Relaxed crystal structures

Ca8Ga2Al (C2/m), relaxed in r2SCAN+rVV10:
{"group": "C2/m", "cell": {"a": 18.452, "b": 5.299, "c": 7.434, "beta": 110.79}, "sites": [["Ca", "4i", 0.0991, 0, 0.4548], ["Ca", "4i", 0.1705, 0, 0.9586], ["Ca", "4i", 0.3027, 0, 0.6982], ["Ca", "4i", 0.4712, 0, 0.2154], ["Ga", "4i", 0.3203, 0, 0.3067], ["Al", "2a", 0, 0, 0]]}

Sc8FeCu2 (C2/m), relaxed in r2SCAN+rVV10:
{"group": "C2/m", "cell": {"a": 15.667, "b": 4.74, "c": 6.195, "beta": 109.21}, "sites": [["Sc", "4i", 0.0945, 0, 0.4366], ["Sc", "4i", 0.1657, 0, 0.9688], ["Sc", "4i", 0.3057, 0, 0.698], ["Sc", "4i", 0.4702, 0, 0.2036], ["Fe", "2a", 0, 0, 0], ["Cu", "4i", 0.3179, 0, 0.2964]]}

Sc8FeCu2 (C2/m), relaxed in revTPSS:
{"group": "C2/m", "cell": {"a": 15.582, "b": 4.713, "c": 6.171, "beta": 109.02}, "sites": [["Sc", "4i", 0.094, 0, 0.4358], ["Sc", "4i", 0.1645, 0, 0.9679], ["Sc", "4i", 0.3053, 0, 0.6989], ["Sc", "4i", 0.4709, 0, 0.2041], ["Fe", "2a", 0, 0, 0], ["Cu", "4i", 0.3177, 0, 0.2956]]}

Sc8CoNi2 (C2/m), relaxed in r2SCAN+rVV10:
{"group": "C2/m", "cell": {"a": 15.568, "b": 4.656, "c": 6.169, "beta": 108.98}, "sites": [["Sc", "4i", 0.0968, 0, 0.4465], ["Sc", "4i", 0.1694, 0, 0.971], ["Sc", "4i", 0.3037, 0, 0.6932], ["Sc", "4i", 0.4678, 0, 0.2072], ["Co", "2a", 0, 0, 0], ["Ni", "4i", 0.318, 0, 0.3041]]}

Sc8Co2Ru (C2/m), relaxed in r2SCAN+rVV10:
{"group": "C2/m", "cell": {"a": 15.584, "b": 4.589, "c": 6.229, "beta": 108.4}, "sites": [["Sc", "4i", 0.0987, 0, 0.4603], ["Sc", "4i", 0.1719, 0, 0.971], ["Sc", "4i", 0.3031, 0, 0.6881], ["Sc", "4i", 0.4665, 0, 0.2074], ["Co", "4i", 0.3173, 0, 0.3109], ["Ru", "2a", 0, 0, 0]]}

Ni8Si2As (C2/m), relaxed in r2SCAN+rVV10:
{"group": "C2/m", "cell": {"a": 12.775, "b": 3.688, "c": 5.513, "beta": 111.43}, "sites": [["Ni", "4i", 0.0969, 0, 0.456], ["Ni", "4i", 0.1706, 0, 0.9363], ["Ni", "4i", 0.3127, 0, 0.7295], ["Ni", "4i", 0.4733, 0, 0.2426], ["Si", "4i", 0.3127, 0, 0.3216], ["As", "2a", 0, 0, 0]]}
